Relaxed crystal structures

CaCdO2 (R-3m), relaxed in r2SCAN+rVV10:
{"group": "R-3m", "cell": {"a": 3.371, "c": 16.077}, "sites": [["Ca", "3a", 0, 0, 0], ["Cd", "3b", 0, 0, 0.5], ["O", "6c", 0, 0, 0.2508]]}

NaCdOF (P4/mmm), relaxed in r2SCAN+rVV10:
{"group": "P4/mmm", "cell": {"a": 3.214, "c": 4.874}, "sites": [["Cd", "1a", 0, 0, 0], ["Na", "1d", 0.5, 0.5, 0.5], ["O", "1c", 0.5, 0.5, 0], ["F", "1b", 0, 0, 0.5]]}

Cd(OH)Cl (P3m1), relaxed in r2SCAN+rVV10:
{"group": "P3m1", "cell": {"a": 3.653, "c": 5.1}, "sites": [["Cd", "1b", "1/3", "2/3", 0], ["O", "1a", 0, 0, 0.16], ["H", "1a", 0, 0, 0.35], ["Cl", "1c", "2/3", "1/3", 0.6674]]}

CuCd4O(OH)3Cl4 (P3m1), relaxed in r2SCAN+rVV10:
{"group": "P3m1", "cell": {"a": 7.275, "c": 5.354}, "sites": [["Cd", "3d", 0.1657, 0.8343, 0], ["Cd", "1c", "2/3", "1/3", -0.0022], ["O", "1a", 0, 0, 0.1105], ["Cu", "1a", 0, 0, 0.464], ["O", "3d", 0.5012, 0.4988, 0.1535], ["H", "3d", 0.5033, 0.4967, 0.3346], ["Cl", "3d", 0.8298, 0.1702, 0.6565], ["Cl", "1b", "1/3", "2/3", 0.6872]]}

KCdOF (P63mc), relaxed in r2SCAN+rVV10:
{"group": "P6_3mc", "cell": {"a": 3.589, "c": 12.544}, "sites": [["Cd", "2a", 0, 0, 0], ["F", "2a", 0, 0, 0.1731], ["K", "2b", "1/3", "2/3", 0.285], ["O", "2b", "1/3", "2/3", 0.9406]]}

CdO (P63/mmc), relaxed in r2SCAN+rVV10:
{"group": "P6_3/mmc", "cell": {"a": 3.852, "c": 4.716}, "sites": [["Cd", "2c", "1/3", "2/3", 0.25], ["O", "2d", "1/3", "2/3", 0.75]]}

Na3Cd4VS8 (P-4), relaxed in r2SCAN:
{"group": "P-4", "cell": {"a": 6.022, "c": 11.333}, "sites": [["V", "1a", 0, 0, 0], ["Na", "1c", 0.5, 0.5, 0], ["Na", "2g", 0, 0.5, 0.2269], ["Cd", "2g", 0, 0.5, 0.7241], ["Cd", "1b", 0, 0, 0.5], ["Cd", "1d", 0.5, 0.5, 0.5], ["S", "4h", 0.2385, 0.176, 0.1066], ["S", "4h", 0.2468, 0.7428, 0.3741]]}

Cd2O(OH)F (C2/m), relaxed in r2SCAN+rVV10:
{"group": "C2/m", "cell": {"a": 15.144, "b": 3.347, "c": 6.129, "beta": 100.55}, "sites": [["Cd", "2a", 0, 0, 0], ["Cd", "2c", 0, 0, 0.5], ["Cd", "4i", 0.6713, 0, 0.2946], ["O", "4i", 0.5234, 0, 0.2703], ["O", "4i", 0.1561, 0, 0.0531], ["F", "4i", 0.1791, 0, 0.5705], ["H", "4i", 0.1772, 0, 0.9136]]}

NaCdOF (P4/mmm), relaxed in r2SCAN+rVV10:
{"group": "P4/mmm", "cell": {"a": 3.261, "c": 14.126}, "sites": [["Cd", "1a", 0, 0, 0], ["O", "1c", 0.5, 0.5, 0], ["Cd", "2h", 0.5, 0.5, 0.1673], ["O", "2g", 0, 0, 0.1698], ["Na", "2g", 0, 0, 0.3372], ["F", "2h", 0.5, 0.5, 0.3397], ["Na", "1d", 0.5, 0.5, 0.5], ["F", "1b", 0, 0, 0.5]]}

Rb3Cd4P2F5 (I4/mmm), relaxed in r2SCAN:
{"group": "I4/mmm", "cell": {"a": 4.593, "c": 25.492}, "sites": [["F", "2a", 0, 0, 0], ["Rb", "2b", 0, 0, 0.5], ["Cd", "4e", 0, 0, 0.0871], ["F", "8g", 0, 0.5, 0.0772], ["Rb", "4e", 0, 0, 0.361], ["P", "4e", 0, 0, 0.1932], ["Cd", "4d", 0, 0.5, 0.25]]}

Cd4O(OH)3Cl3 (C2/m), relaxed in r2SCAN+rVV10:
{"group": "C2/m", "cell": {"a": 40.995, "b": 3.538, "c": 6.274, "beta": 101.53}, "sites": [["Cd", "2a", 0, 0, 0], ["Cd", "2c", 0, 0, 0.5], ["Cd", "4i", 0.5629, 0, 0.2936], ["Cd", "4i", 0.1361, 0, 0.5896], ["Cd", "4i", 0.7094, 0, 0.8657], ["O", "4i", 0.5078, 0, 0.2721], ["O", "4i", 0.0568, 0, 0.0814], ["O", "4i", 0.6218, 0, 0.379], ["O", "4i", 0.1934, 0, 0.6479], ["H", "4i", 0.0664, 0, 0.9524], ["H", "4i", 0.6303, 0, 0.2456], ["H", "4i", 0.203, 0, 0.5187], ["Cl", "4i", 0.0727, 0, 0.6268], ["Cl", "4i", 0.6481, 0, 0.9231], ["Cl", "4i", 0.2283, 0, 0.19]]}
